Relaxed structures: Pm-3m FeNi3(111) on Fm-3m Cu(111)

1 cell of FeNi3(111) on 4 of Cu(111), with [1-10] along [10-1]; the film is strained by +1.8% and +1.8% in the plane and −2.0% along its normal. The learned potential PET-MAD placed the film on the substrate, for up to three pairs of terminations. DFT then relaxed up to 6 Å on each side of the interface, with the rest of the substrate held and the rest of the film rigid, and the same atoms of each slab alone.

The strained slab of Pm-3m FeNi3(111) alone (6 Fe and 18 Ni atoms), relaxed in r2SCAN+rVV10:
24
Lattice="5.0479 0 0 -2.5239 4.3716 0 0 0 23.04" pbc="T T F"
Fe 3.796 0.716 6.543
Ni 1.272 0.706 6.561
Ni 0.001 2.907 6.56
Ni 2.543 2.907 6.561
Ni 0.008 1.444 8.521
Ni 2.535 1.444 8.522
Fe -1.252 3.631 8.483
Ni 1.271 3.633 8.521
Fe 1.264 2.178 10.516
Ni 3.788 2.179 10.513
Ni 0.001 4.364 10.513
Ni 2.527 4.363 10.514
Ni 1.266 0.72 12.511
Fe 3.79 0.72 12.511
Ni 0.004 2.905 12.511
Ni 2.528 2.905 12.511
Ni 0.004 1.448 14.493
Ni 2.528 1.448 14.493
Fe -1.258 3.634 14.493
Ni 1.266 3.634 14.493
Fe 1.266 2.177 16.476
Ni 3.79 2.177 16.476
Ni 0.004 4.363 16.476
Ni 2.528 4.363 16.476
